Relaxed structures: Cr(110) on NaTaO3(010) (orthorhombic perovskite structure)

The metal film is strained to fit the substrate, and the learned potential PET-MAD placed it. DFT then relaxed the substrate's upper half and the film's two nearest planes, with the rest of the film rigid.

The substrate's slab alone (24 Na, 72 O and 24 Ta atoms), relaxed in r2SCAN+rVV10:
120
Lattice="0 5.5038 0 -16.3044 0 0 0 0 34.3628" pbc="T T F"
Na -12.353 3.98 5.5
Na -6.918 3.98 5.5
Na -1.484 3.98 5.5
O -16.01 2.871 5.948
O -10.575 2.871 5.948
O -5.14 2.871 5.948
O -14.113 5.152 5.887
O -8.678 5.152 5.887
O -3.243 5.152 5.887
Na -12.488 1.205 6.636
Na -7.053 1.205 6.636
Na -1.618 1.205 6.636
Ta -15.062 4.029 6.962
Ta -9.627 4.029 6.962
Ta -4.192 4.029 6.962
O -13.454 2.97 7.484
O -8.02 2.97 7.484
O -2.585 2.97 7.484
O -11.071 5.275 7.498
O -5.636 5.275 7.498
O -0.201 5.275 7.498
O -15.161 3.884 9.1
O -9.726 3.884 9.1
O -4.291 3.884 9.1
O -14.679 1.133 9.268
O -9.244 1.133 9.268
O -3.81 1.133 9.268
Ta -16.246 0.085 9.435
Ta -10.811 0.085 9.435
Ta -5.377 0.085 9.435
Ta -13.51 2.81 9.454
Ta -8.075 2.81 9.454
Ta -2.64 2.81 9.454
O -12.001 1.579 9.598
O -6.566 1.579 9.598
O -1.131 1.579 9.598
O -12.395 4.309 9.819
O -6.96 4.309 9.819
O -1.525 4.309 9.819
Na -13.561 0.162 11.366
Na -8.126 0.162 11.366
Na -2.691 0.162 11.366
O -13.985 2.685 11.369
O -8.55 2.685 11.369
O -3.115 2.685 11.369
Na -10.887 2.945 11.358
Na -5.452 2.945 11.358
Na -0.018 2.945 11.358
O -15.902 5.394 11.372
O -10.468 5.394 11.372
O -5.033 5.394 11.372
O -12.011 1.59 13.015
O -6.576 1.59 13.015
O -1.141 1.59 13.015
O -12.446 4.342 13.015
O -7.011 4.342 13.015
O -1.577 4.342 13.015
Ta -10.87 0 13.305
Ta -5.435 0 13.305
Ta 0 0 13.305
Ta -13.587 2.752 13.305
Ta -8.152 2.752 13.305
Ta -2.717 2.752 13.305
O -14.725 1.157 13.612
O -9.286 1.159 13.612
O -3.857 1.159 13.621
O -15.168 3.904 13.566
O -9.731 3.907 13.576
O -4.302 3.911 13.593
O -0.375 0.037 15.242
O -11.254 0.071 15.24
O -5.866 0.087 15.237
Na -16.273 2.576 15.225
Na -10.849 2.61 15.244
Na -5.41 2.582 15.241
O -13.192 2.86 15.233
O -7.762 2.87 15.248
O -2.315 2.884 15.228
Na -2.703 5.302 15.248
Na -13.608 5.309 15.259
Na -8.194 5.322 15.264
O -15.112 3.911 16.782
O -9.683 3.974 16.791
O -3.858 1.174 16.914
O -4.276 3.926 16.85
O -14.709 1.138 17.065
O -9.268 1.197 17.091
Ta -5.351 5.448 17.117
Ta -2.631 2.636 17.164
Ta -13.543 2.661 17.173
Ta -8.097 2.709 17.192
Ta -16.233 5.406 17.19
Ta -10.809 5.467 17.169
O -11.948 1.636 17.309
O -1.085 1.576 17.319
O -6.495 1.714 17.385
O -1.578 4.323 17.514
O -12.45 4.376 17.509
O -7.047 4.47 17.485
O -2.911 2.846 19.094
O -13.74 2.935 19.112
O -8.367 3.125 19.114
O -16.162 5.164 19.124
O -10.789 5.327 19.137
O -5.358 5.458 19.102
Na -5.038 2.13 19.358
Ta -7.065 4.522 19.622
Ta -1.359 3.957 19.689
Ta -12.351 4.219 19.662
Na -9.812 1.645 19.901
Na -14.978 1.332 19.953
O -8.074 0.19 20.558
O -0.297 2.784 20.569
O -11.371 3.138 20.748
O -13.339 5.319 20.703
O -6.133 3.503 20.795
Na -4.257 4.699 21.04
O -2.131 4.949 20.953
Na -15.058 4.126 21.292
Na -9.681 4.391 21.252

The substrate's slab alone (24 Na, 72 O and 24 Ta atoms), relaxed in r2SCAN+rVV10:
120
Lattice="0 5.5038 0 -16.3044 0 0 0 0 34.3628" pbc="T T F"
Na -12.353 3.98 5.5
Na -6.918 3.98 5.5
Na -1.484 3.98 5.5
O -16.01 2.871 5.948
O -10.575 2.871 5.948
O -5.14 2.871 5.948
O -14.113 5.152 5.887
O -8.678 5.152 5.887
O -3.243 5.152 5.887
Na -12.488 1.205 6.636
Na -7.053 1.205 6.636
Na -1.618 1.205 6.636
Ta -15.062 4.029 6.962
Ta -9.627 4.029 6.962
Ta -4.192 4.029 6.962
O -13.454 2.97 7.484
O -8.02 2.97 7.484
O -2.585 2.97 7.484
O -11.071 5.275 7.498
O -5.636 5.275 7.498
O -0.201 5.275 7.498
O -15.161 3.884 9.1
O -9.726 3.884 9.1
O -4.291 3.884 9.1
O -14.679 1.133 9.268
O -9.244 1.133 9.268
O -3.81 1.133 9.268
Ta -16.246 0.085 9.435
Ta -10.811 0.085 9.435
Ta -5.377 0.085 9.435
Ta -13.51 2.81 9.454
Ta -8.075 2.81 9.454
Ta -2.64 2.81 9.454
O -12.001 1.579 9.598
O -6.566 1.579 9.598
O -1.131 1.579 9.598
O -12.395 4.309 9.819
O -6.96 4.309 9.819
O -1.525 4.309 9.819
Na -13.561 0.162 11.366
Na -8.126 0.162 11.366
Na -2.691 0.162 11.366
O -13.985 2.685 11.369
O -8.55 2.685 11.369
O -3.115 2.685 11.369
Na -10.887 2.945 11.358
Na -5.452 2.945 11.358
Na -0.018 2.945 11.358
O -15.902 5.394 11.372
O -10.468 5.394 11.372
O -5.033 5.394 11.372
O -12.011 1.59 13.015
O -6.576 1.59 13.015
O -1.141 1.59 13.015
O -12.446 4.342 13.015
O -7.011 4.342 13.015
O -1.577 4.342 13.015
Ta -10.87 0 13.305
Ta -5.435 0 13.305
Ta 0 0 13.305
Ta -13.587 2.752 13.305
Ta -8.152 2.752 13.305
Ta -2.717 2.752 13.305
O -14.725 1.159 13.618
O -9.29 1.159 13.618
O -3.855 1.159 13.618
O -15.168 3.907 13.576
O -9.733 3.907 13.576
O -4.299 3.907 13.576
O -11.269 0.06 15.239
O -5.835 0.06 15.239
O -0.4 0.06 15.239
Na -16.278 2.593 15.24
Na -10.844 2.593 15.24
Na -5.409 2.593 15.24
O -13.188 2.874 15.237
O -7.753 2.874 15.237
O -2.318 2.874 15.237
Na -13.603 5.311 15.255
Na -8.169 5.311 15.255
Na -2.734 5.311 15.255
O -15.115 3.949 16.793
O -9.68 3.949 16.793
O -4.246 3.949 16.793
O -14.721 1.176 17.009
O -9.286 1.176 17.009
O -3.851 1.176 17.009
Ta -13.53 2.669 17.174
Ta -8.095 2.669 17.174
Ta -2.66 2.669 17.174
Ta -16.229 5.447 17.156
Ta -10.794 5.447 17.156
Ta -5.359 5.447 17.156
O -11.963 1.622 17.334
O -6.529 1.622 17.334
O -1.094 1.622 17.334
O -12.448 4.377 17.511
O -7.013 4.377 17.511
O -1.579 4.377 17.511
O -13.788 2.98 19.11
O -8.353 2.98 19.11
O -2.918 2.98 19.11
O -16.18 5.295 19.126
O -10.745 5.295 19.126
O -5.311 5.295 19.126
Ta -12.352 4.235 19.648
Ta -6.918 4.235 19.648
Ta -1.483 4.235 19.648
Na -15.216 1.558 19.97
Na -9.781 1.558 19.97
Na -4.347 1.558 19.97
O -11.4 3.116 20.726
O -5.965 3.116 20.726
O -0.531 3.116 20.726
O -13.305 5.391 20.659
O -7.87 5.391 20.659
O -2.435 5.391 20.659
Na -15.081 4.291 21.133
Na -9.646 4.291 21.133
Na -4.212 4.291 21.133

The strained film alone (64 Cr atoms), relaxed in r2SCAN+rVV10:
64
Lattice="0 5.5038 0 -16.3044 0 0 0 0 34.3628" pbc="T T F"
Cr -14.494 1.037 23.215
Cr -10.418 1.037 23.215
Cr -6.342 1.037 23.215
Cr -2.266 1.037 23.215
Cr -12.456 2.413 23.215
Cr -8.38 2.413 23.215
Cr -4.304 2.413 23.215
Cr -0.228 2.413 23.215
Cr -14.494 3.789 23.215
Cr -10.418 3.789 23.215
Cr -6.342 3.789 23.215
Cr -2.266 3.789 23.215
Cr -12.456 5.165 23.215
Cr -8.38 5.165 23.215
Cr -4.304 5.165 23.215
Cr -0.228 5.165 23.215
Cr -12.455 1.037 25.327
Cr -8.379 1.037 25.327
Cr -4.303 1.037 25.327
Cr -0.227 1.037 25.327
Cr -14.493 2.413 25.327
Cr -10.417 2.413 25.327
Cr -6.341 2.413 25.327
Cr -2.265 2.413 25.327
Cr -12.455 3.789 25.327
Cr -8.379 3.789 25.327
Cr -4.303 3.789 25.327
Cr -0.227 3.789 25.327
Cr -14.493 5.165 25.327
Cr -10.417 5.165 25.327
Cr -6.341 5.165 25.327
Cr -2.265 5.165 25.327
Cr -14.493 1.037 27.438
Cr -10.417 1.037 27.438
Cr -6.341 1.037 27.438
Cr -2.265 1.037 27.438
Cr -12.455 2.413 27.438
Cr -8.379 2.413 27.438
Cr -4.303 2.413 27.438
Cr -0.227 2.413 27.438
Cr -14.493 3.789 27.438
Cr -10.417 3.789 27.438
Cr -6.341 3.789 27.438
Cr -2.265 3.789 27.438
Cr -12.455 5.165 27.438
Cr -8.379 5.165 27.438
Cr -4.303 5.165 27.438
Cr -0.227 5.165 27.438
Cr -12.455 1.037 29.521
Cr -8.379 1.037 29.521
Cr -4.303 1.037 29.521
Cr -0.227 1.037 29.521
Cr -14.493 2.413 29.521
Cr -10.417 2.413 29.521
Cr -6.341 2.413 29.521
Cr -2.265 2.413 29.521
Cr -12.455 3.789 29.521
Cr -8.379 3.789 29.521
Cr -4.303 3.789 29.521
Cr -0.227 3.789 29.521
Cr -14.493 5.165 29.521
Cr -10.417 5.165 29.521
Cr -6.341 5.165 29.521
Cr -2.265 5.165 29.521
